Relaxed structures: amorphous Si42Ge21Se37

A learned potential made each cell by melting and quenching, and DFT then relaxed it at 0 K.

A cell of the glass, with its volume free (21 Ge, 37 Se and 42 Si atoms), relaxed in r2SCAN+rVV10:
100
Lattice="13.4543 0 0 0 13.4543 0 0 0 13.4543" pbc="T T T"
Ge 3.461 1.539 0.112
Se 8.292 7.58 0.301
Ge 1.075 11.147 0.258
Se 11.741 1.032 0.383
Se 3.259 8.088 0.478
Si 7.671 0.628 0.682
Se 11.391 9.032 0.815
Si 10.915 12.358 0.766
Si 8.411 2.77 1.187
Si 5.002 10.607 1.151
Si 2.58 3.455 1.342
Si 4.394 4.867 1.311
Si 5.438 0.809 1.466
Si 6.86 9.077 1.549
Si 12.538 10.924 1.576
Si 2.723 10.168 1.712
Si 6.585 4.162 1.908
Si 11.028 5.196 1.876
Si 8.983 12.545 2.076
Si 9.288 6.748 2.348
Si 3.868 6.852 2.404
Si 11.487 1.488 2.627
Ge 0.343 7.336 2.624
Si 10.071 3.306 2.703
Si 8.464 10.325 2.709
Si 5.08 12.356 2.751
Si 10.301 8.807 2.868
Se 2.795 12.783 2.973
Si 5.95 7.626 3.133
Se 5.612 2.313 3.18
Si 12.925 5.214 3.331
Se 0.228 1.313 3.365
Ge 1.293 3.584 3.402
Si 7.392 5.792 3.415
Si 1.88 10.815 3.912
Si 12.986 10.852 3.855
Si 10.252 13.418 3.924
Se 2.376 7.227 4.068
Si 12.313 8.605 4.131
Si 7.205 10.433 4.68
Se 6.243 12.516 4.751
Se 5.41 9.004 4.855
Ge 9.797 3.59 5.042
Ge 4.036 1.119 5.299
Se 4.366 5.031 5.307
Se 9.042 1.306 5.409
Ge 2.732 3.257 5.493
Si 12.101 4.474 5.451
Si 7.854 4.911 5.549
Ge 11.58 12.065 5.509
Ge 13.279 0.427 5.711
Se 2.441 10.781 6.138
Se 8.86 10.13 6.216
Se 11.856 8.331 6.388
Ge 2.133 13.226 6.433
Si 5.926 4.048 6.639
Ge 13.133 2.684 6.752
Se 8.671 6.665 6.75
Si 12.625 6.233 6.926
Se 5.603 1.885 7.153
Se 1.363 6.555 7.398
Ge 1.88 3.239 7.866
Si 7.716 10.206 8.225
Ge 9.569 13.241 8.217
Se 5.866 8.828 8.333
Si 7.129 6.891 8.434
Se 7.15 12.361 8.504
Si 11.689 3.136 8.584
Ge 2.147 0.832 8.67
Se 9.442 2.553 8.743
Se 5.937 4.996 8.763
Se 11.731 5.433 8.996
Ge 1.132 5.157 9.45
Se 12.74 12.399 9.359
Se 11.275 9.064 9.553
Se 4.213 13.409 9.623
Si 9.026 9.226 9.97
Se 8.407 7.042 10.323
Se 2.489 10.174 10.271
Si 0.545 0.528 10.475
Se 12.7 2.571 10.685
Si 12.183 10.706 10.833
Ge 9.595 13.259 10.792
Se 3.525 6.37 10.876
Ge 10.136 2.124 11.166
Si 3.335 12.083 11.268
Se 4.367 2.693 11.628
Si 0.753 9.851 11.715
Se 7.515 0.584 11.822
Se 0.147 7.628 11.798
Se 8.511 10.306 11.913
Si 10.433 11.524 12.132
Ge 4.825 4.934 12.362
Se 5.256 11.584 12.517
Si 2.015 6.586 12.576
Ge 1.749 13.312 12.584
Ge 9.223 3.877 12.652
Se 11.231 5.15 13.05
Ge 7.204 5.298 13.125
Se 1.122 4.624 13.361

A cell of the glass, with its volume free (21 Ge, 37 Se and 42 Si atoms), relaxed in r2SCAN+rVV10:
100
Lattice="13.7243 0 0 0 13.7243 0 0 0 13.7243" pbc="T T T"
Si 12.406 0.811 0.193
Si 8.782 4.996 0.212
Si 13.606 5.618 0.309
Si 4.239 0.261 0.544
Si 5.634 3.792 0.521
Ge 7.838 2.831 0.647
Se 2.139 12.923 0.594
Ge 11.947 10.844 0.731
Si 1.923 3.018 0.927
Se 0.996 7.309 1.33
Se 9.656 11.764 1.269
Si 4.088 2.373 1.465
Si 5.688 12.423 1.545
Se 5.426 5.816 1.638
Se 12.293 4.369 1.738
Se 10.542 8.084 1.796
Si 7.658 6.186 1.922
Si 8.221 8.445 1.883
Si 12.304 0.464 2.536
Se 4.368 10.766 2.482
Se 12.874 11.982 2.741
Ge 8.167 1.914 2.863
Si 1.47 3.436 3.225
Ge 6.865 13.578 3.291
Si 0.145 7.323 3.474
Si 10.305 1.033 3.687
Ge 3.734 2.723 3.805
Se 7.919 9.742 3.765
Si 0.297 1.473 3.903
Si 11.596 7.903 3.856
Se 8.446 5.586 3.959
Ge 9.051 12.73 4.001
Se 1.781 13.395 4.101
Si 5.678 10.13 4.235
Se 1.277 9.144 4.289
Si 7.505 3.569 4.439
Si 0.861 5.293 4.589
Se 5.006 8.074 4.912
Se 5.337 4.068 4.976
Si 3.388 0.859 5.23
Se 11.416 9.763 5.195
Se 11.133 6.342 5.43
Ge 5.613 13.702 5.409
Si 2.829 8.189 5.668
Se 2.672 5.924 5.812
Si 10.688 1.729 5.892
Si 13.005 2.215 5.963
Se 5.666 11.398 6.108
Se 9.214 12.045 6.327
Ge 8.6 2.911 6.453
Se 13.569 4.356 6.454
Si 10.496 8.204 6.596
Se 8.256 8.448 6.953
Se 13.066 12.552 7.012
Si 10.906 13.411 7.113
Ge 6.755 1.35 7.21
Si 2.663 1.034 7.445
Si 0.271 0.855 7.611
Se 2.328 9.045 7.704
Se 2.997 3.232 8.09
Si 8.216 4.68 8.08
Se 5.944 5.085 8.163
Si 5.228 2.849 8.416
Se 4.047 13.397 8.519
Ge 4.453 9.777 8.626
Ge 8.944 6.942 8.665
Se 11.222 7.729 8.714
Ge 7.901 0.209 9.083
Ge 10.317 13.636 9.434
Se 11.098 3.92 9.497
Se 7.038 11.767 9.673
Se 0.087 1.617 9.824
Ge 5.508 7.901 10.105
Ge 8.766 3.773 10.16
Si 11.527 1.84 10.311
Se 1.499 11.827 10.594
Si 7.774 7.312 10.728
Si 7.723 1.748 10.849
Ge 5.451 2.468 10.772
Si 3.527 10.73 10.78
Ge 10.42 11.743 11.2
Si 5.422 12.087 11.303
Ge 2.011 0.159 11.686
Se 4.222 6.294 11.665
Si 7.836 5.261 11.816
Ge 4.473 0.503 11.856
Si 5.629 4.484 12.024
Se 8.953 8.854 11.981
Se 12.093 6.156 12.422
Ge 5.277 8.558 12.462
Si 11.027 2.194 12.625
Se 12.428 12.6 12.639
Si 8.828 1.276 12.837
Se 3.207 9.624 12.835
Se 1.467 4.417 12.897
Si 8.9 12.662 12.981
Ge 6.755 11.617 13.277
Si 10.995 4.449 13.512
Si 7.332 9.293 13.57
Si 0.974 1.12 13.673

A cell of the glass, with its volume free (21 Ge, 37 Se and 42 Si atoms), relaxed in r2SCAN+rVV10:
100
Lattice="13.4656 0 0 0 13.4656 0 0 0 13.4656" pbc="T T T"
Ge 0.492 1.776 0.146
Si 10.625 2.583 0.239
Si 4.983 7.602 0.214
Si 11.835 4.633 0.419
Ge 8.605 11.874 0.438
Si 6.953 3.924 0.625
Si 2.743 7.08 0.689
Ge 8.414 7.602 0.654
Ge 5.451 9.882 1.011
Ge 13.352 9.854 1.044
Si 1.469 13.241 0.97
Se 3.772 13.441 1.013
Si 10.891 12.481 1.077
Si 6.567 6.216 1.269
Ge 10.603 6.627 1.307
Si 2.688 4.865 1.427
Ge 0.433 3.874 1.495
Ge 7.824 9.853 1.734
Si 10.47 1.114 2.126
Ge 1.81 8.734 2.165
Se 11.625 10.742 2.436
Si 7.344 2.996 2.705
Si 3.813 9.9 2.729
Se 8.247 0.875 2.831
Si 1.482 13.128 3.325
Si 4.16 4.605 3.365
Se 9.108 4.281 3.489
Si 5.838 6.245 3.466
Se 11.396 7.067 3.494
Si 0.333 2.946 3.658
Se 2.272 1.742 3.886
Se 5.437 2.746 3.938
Si 11.959 1.481 3.984
Si 3.264 11.729 4.037
Si 8.263 9.716 4.101
Ge 4.771 8.257 4.22
Se 1.02 8.368 4.423
Se 5.241 12.824 4.376
Si 9.434 7.734 4.502
Si 7.913 5.923 4.59
Se 12.974 12.903 4.617
Se 9.205 11.678 5.001
Se 0.511 4.6 5.222
Si 2.778 5.092 5.218
Si 2.846 7.423 5.448
Se 6.536 9.197 5.554
Se 10.971 2.023 5.939
Se 2.756 11.193 6.211
Se 12.005 9.431 6.425
Si 4.511 12.663 6.532
Si 10.243 7.96 6.688
Ge 8.404 5.196 6.859
Si 10.238 10.805 6.861
Ge 12.815 0.746 7.027
Se 4.086 4.409 6.989
Se 3.692 1.228 7.192
Se 10.673 5.889 7.481
Se 8.224 2.929 7.586
Se 6.333 12.037 7.72
Si 2.875 7.582 7.815
Se 8.878 9.338 7.966
Se 4.701 8.901 8.146
Se 10.867 12.656 8.154
Se 0.784 4.599 8.647
Se 6.988 6.1 8.554
Si 2.981 5.446 8.756
Se 1.012 8.407 8.804
Se 0.851 11.953 9.081
Si 4.34 1.35 9.396
Si 7.422 4.015 9.439
Si 5.581 12.854 9.71
Si 12.22 11.722 9.91
Se 12.047 2.069 10.087
Se 11.772 9.474 10.131
Si 4.504 8.996 10.419
Si 5.571 3.08 10.457
Se 7.6 0.02 10.563
Se 2.471 0.95 10.649
Si 0.011 3.793 10.63
Si 2.187 8.724 10.748
Ge 4.404 5.189 10.772
Si 4.342 11.31 11.003
Se 8.93 4.528 11.101
Ge 1.908 11.087 11.097
Ge 5.761 7.266 11.449
Ge 8.358 7.524 11.55
Se 12.188 5.37 11.72
Se 8.633 10.379 11.838
Ge 1.772 2.824 11.875
Si 10.893 10.154 12.099
Se 1.524 7.053 12.187
Si 11.989 1.277 12.295
Si 11.893 12.369 12.34
Si 8.534 2.919 12.765
Ge 3.561 4.051 12.826
Ge 7.119 0.337 12.907
Ge 5.444 2.479 12.853
Si 0.551 11.632 13.015
Ge 5.188 11.971 13.14
Se 11.904 8.287 13.271

A cell of the glass, with its volume free (21 Ge, 37 Se and 42 Si atoms), relaxed in r2SCAN+rVV10:
100
Lattice="13.6006 0 0 0 13.6006 0 0 0 13.6006" pbc="T T T"
Si 1.51 7.948 0.009
Si 5.732 2.768 0.143
Si 5.935 0.392 0.22
Se 8.266 6.202 0.22
Se 8.338 0.162 0.295
Ge 2.498 2.39 0.476
Si 6.121 6.309 0.975
Se 3.12 9.125 1.025
Se 11.472 11.367 1.106
Se 1.219 12.547 1.116
Si 11.446 7.037 1.182
Si 9.576 10.189 1.491
Ge 1.628 4.457 1.608
Se 13.43 8.172 1.573
Se 4.892 12.772 1.785
Se 13.026 3.461 1.895
Se 5.396 4.314 1.874
Ge 2.829 0.492 2.223
Si 8.822 0.03 2.479
Si 11.599 5.073 2.598
Se 9.985 8.21 2.568
Se 6.217 7.713 2.708
Se 8.234 11.389 2.983
Se 9.601 3.999 3.081
Se 10.999 0.505 3.16
Ge 3.85 8.233 3.229
Ge 2.572 5.957 3.643
Se 7.321 1.163 3.726
Si 10.531 2.39 4.462
Se 12.4 5.796 4.655
Se 0.777 9.616 4.681
Se 4.816 2.892 4.997
Se 1.148 2.56 5.403
Ge 8.893 11.187 5.462
Ge 12.445 3.582 5.586
Ge 3.029 4.352 5.626
Ge 1.594 7.485 5.613
Se 2.485 12.876 5.616
Si 7.881 13.485 5.616
Se 6.748 9.943 5.742
Se 7.354 6.046 5.974
Si 0.951 11.288 6.167
Se 12.45 12.262 6.231
Si 9.317 1.603 6.343
Se 10.02 8.251 6.261
Se 3.905 7.952 6.384
Si 7.761 8.186 6.738
Se 5.993 13.414 6.907
Si 5.599 2.068 7.007
Ge 1.931 0.97 7.273
Si 7.761 2.892 7.533
Ge 0.469 7.203 7.831
Si 8.227 5.115 7.912
Ge 12.436 3.963 8.019
Ge 3.061 4.356 8.145
Si 10.734 9.147 8.223
Si 11.741 11.241 8.168
Si 3.766 2.113 8.442
Se 1.888 10.844 8.358
Si 10.166 1.139 8.503
Si 3.925 7.938 8.695
Si 0.885 5.066 8.804
Si 10.551 5.362 8.837
Si 11.909 7.316 8.88
Si 0.434 0.401 9.124
Si 7.249 8.152 9.072
Si 1.786 8.608 9.249
Se 8.17 11.562 9.328
Si 10.213 12.578 9.318
Ge 12.257 1.971 9.36
Si 13.587 11.732 9.449
Si 4.397 5.8 9.529
Se 5.413 9.478 9.47
Se 8.296 1.954 9.581
Si 6.809 5.906 9.647
Si 9.04 9.468 9.787
Ge 4.037 1.405 10.731
Ge 1.766 0.592 11.136
Si 0.305 5.184 11.111
Si 12.715 7.211 11.062
Si 10.127 5.197 11.217
Si 12.745 3.172 11.421
Ge 0.869 8.766 11.447
Ge 5.602 13.143 11.444
Se 10.849 13.155 11.449
Si 0.18 10.987 11.633
Ge 7.808 5.137 11.706
Si 3.825 5.446 11.839
Se 3.861 11.37 11.914
Si 9.889 9.246 11.971
Si 3.989 3.174 12.319
Si 10.862 7.124 12.448
Ge 11.514 11.016 12.352
Se 7.623 2.922 12.538
Se 10.834 3.47 12.579
Si 1.9 12.274 12.581
Se 5.156 7.123 12.656
Se 0.336 1.711 12.774
Ge 1.757 5.682 12.993
Se 8.18 10.01 13.295

A cell of the glass, with its volume free (21 Ge, 37 Se and 42 Si atoms), relaxed in r2SCAN+rVV10:
100
Lattice="13.675 0 0 0 13.675 0 0 0 13.675" pbc="T T T"
Se 4.92 4.13 0.188
Si 2.134 9.319 0.186
Ge 9.655 10.808 0.231
Si 12.329 0.027 0.309
Se 12.17 5.438 0.393
Si 2.204 1.46 0.602
Si 0.632 6.049 0.644
Se 9.016 8.46 0.579
Si 3.343 13.105 0.663
Ge 5.587 0.362 0.915
Ge 9.947 0.455 0.862
Se 13.637 1.791 1.233
Si 4.205 6.11 1.167
Se 13.138 11.858 1.361
Si 9.401 2.694 1.493
Se 0.738 8.184 1.602
Si 3.325 3.194 1.709
Si 3.233 10.936 1.653
Ge 5.608 10.248 1.928
Si 9.108 12.242 2.084
Si 2.262 5.261 2.179
Si 6.758 12.353 2.156
Ge 5.33 2.217 2.56
Se 7.775 5.602 2.59
Si 7.506 3.308 2.756
Se 11.006 3.729 2.861
Si 5.668 6.416 3.007
Se 2.123 11.168 3.647
Se 10.014 9.386 3.65
Si 6.054 8.642 3.756
Se 1.563 1.03 3.997
Ge 10.152 11.822 4.316
Si 5.948 12.561 4.346
Si 2.602 5.067 4.502
Se 12.555 6.815 4.64
Si 10.289 2.692 4.738
Se 4.923 5.094 4.746
Se 8.052 2.364 4.776
Se 5.224 1.071 4.851
Si 4.031 11.271 4.918
Ge 8.212 8.768 4.986
Se 11.47 0.761 5.065
Si 1.385 3.113 5.097
Se 4.605 9.13 5.523
Si 3.045 0.722 5.663
Ge 7.935 12.357 5.689
Se 9.183 6.925 6.18
Se 2.12 6.437 6.284
Si 11.345 7.73 6.344
Se 10.661 4.123 6.471
Si 13.593 5.784 6.454
Se 11.788 9.981 6.67
Ge 13.267 3.385 6.765
Se 3.173 12.394 6.758
Ge 7.835 10.232 6.932
Se 2.743 2.532 6.97
Si 11.392 0.522 7.377
Ge 7.767 13.562 7.854
Si 10.01 10.361 8.032
Se 13.468 13.367 7.953
Si 10.412 2.507 8.15
Se 12.438 6.793 8.157
Se 8.141 2.259 8.389
Se 6.698 7.016 8.451
Ge 9.937 12.73 8.591
Si 6.583 9.314 8.82
Ge 5.811 12.569 9.07
Se 4.368 0.959 9.353
Ge 0.058 3.334 9.46
Se 2.256 10.095 9.479
Se 5.175 4.199 9.742
Se 10.196 8.804 9.715
Si 0.221 0.886 9.886
Se 11.276 3.374 10.039
Si 4.526 9.825 9.957
Si 5.892 6.229 10.419
Si 2.432 0.431 10.593
Si 8.233 9.594 10.563
Se 4.002 7.551 10.82
Si 10.166 13.441 10.918
Se 12.783 11.151 11.31
Ge 4.916 2.45 11.416
Si 6.622 12.658 11.362
Si 12.463 13.488 11.584
Si 0.884 3.812 11.749
Ge 1.471 10.573 11.797
Ge 8.742 11.631 11.756
Si 4.999 11.095 11.872
Si 2.559 2.224 12.085
Ge 3.009 12.391 12.121
Se 1.547 5.974 12.211
Se 7.257 6.159 12.21
Si 8.974 1.256 12.443
Si 6.622 0.978 12.493
Si 7.625 8.422 12.486
Ge 12.532 3.226 13.008
Se 9.222 3.52 13.018
Ge 4.002 7.928 13.274
Si 5.745 9.488 13.37
Ge 12.078 10.085 13.61

A cell of the glass, with its volume free (21 Ge, 37 Se and 42 Si atoms), relaxed in r2SCAN+rVV10:
100
Lattice="13.6736 0 0 0 13.6736 0 0 0 13.6736" pbc="T T T"
Si 12.151 9.962 0.006
Si 4.751 4.145 0.063
Si 8.388 1.703 0.201
Ge 11.611 6.247 0.328
Ge 0.281 3.289 0.359
Se 6.069 12.223 0.493
Ge 7.653 6.618 0.797
Si 4.239 1.953 0.871
Si 6.305 0.809 1.009
Se 6.579 8.706 1.201
Ge 1.648 5.043 1.449
Se 0.394 9.704 1.37
Se 10.405 10.655 1.418
Ge 10.16 2.835 1.52
Se 6.522 4.598 1.475
Ge 9.839 6.603 1.94
Ge 1.558 13.48 1.864
Ge 13.375 6.367 2.038
Si 0.067 1.678 2.135
Ge 11.475 1.084 2.643
Si 0.161 11.676 2.646
Si 11.571 12.3 2.703
Ge 10.666 8.708 3.058
Si 3.871 2.167 3.229
Si 13.234 8.4 3.201
Si 6.543 0.511 3.303
Si 10.158 4.622 3.274
Se 3.2 9.226 3.403
Se 8.622 13.32 3.468
Ge 2.492 4.085 3.551
Si 2.995 0.036 3.76
Ge 12.513 4.847 3.784
Si 0.405 3.035 3.971
Se 5.929 2.527 4.238
Ge 5.06 12.575 4.222
Se 8.812 9.411 4.386
Si 1.439 8.855 4.665
Si 0.593 10.988 4.915
Se 8.62 4.635 5.012
Se 5.117 6.524 4.956
Si 11.121 12.216 5.037
Si 8.88 11.615 5.071
Ge 11.464 0.918 5.199
Si 3.145 5.427 5.373
Ge 5.456 10.339 5.417
Si 2.02 12.664 5.634
Si 12.849 5.821 5.944
Si 13.464 2.035 5.961
Ge 1.377 6.914 6.186
Se 12.397 10.796 6.242
Se 11.137 7.304 6.423
Se 9.617 1.548 6.613
Se 5.121 0.163 6.671
Si 9.336 5.902 6.785
Se 7.474 11.563 6.777
Si 3.901 11.806 6.757
Si 1.294 0.656 7.032
Si 3.745 3.923 7.128
Si 5.808 6.439 7.144
Ge 12.68 3.856 7.257
Si 3.393 1.636 7.365
Se 7.8 7.527 7.366
Se 5.944 4.242 7.765
Si 10.688 2.907 8.115
Ge 2.371 6.968 8.511
Se 4.612 7.836 8.527
Se 9.359 4.677 8.738
Se 3.44 11.057 8.924
Si 2.623 4.658 9.016
Se 11.954 13.207 9.087
Si 0.539 0.164 9.177
Ge 0.369 4.097 9.197
Se 13.125 9.399 9.256
Se 3.769 1.326 9.635
Ge 6.191 10.747 9.824
Si 11.496 1.639 9.998
Si 0.745 7.71 10.115
Si 1.927 12.266 10.283
Si 0.094 2.08 10.413
Se 6.633 13.147 10.54
Se 13.142 5.861 10.612
Si 3.306 3.308 10.823
Si 0.495 10.536 10.956
Se 5.394 3.893 11.564
Se 5.007 9.591 11.723
Se 8.531 10.281 11.827
Se 8.505 2.871 11.926
Se 1.626 8.796 11.933
Si 10.659 1.947 12.142
Se 7.748 6.786 12.1
Si 1.538 2.35 12.234
Se 3.237 12.466 12.191
Se 12.662 11.702 12.334
Si 7.533 12.291 12.382
Se 11.522 8.177 12.503
Si 6.898 8.852 12.617
Se 9.408 13.369 13.202
Ge 11.636 3.823 13.286
Si 2.556 0.594 13.44
Se 3.254 5.884 13.588
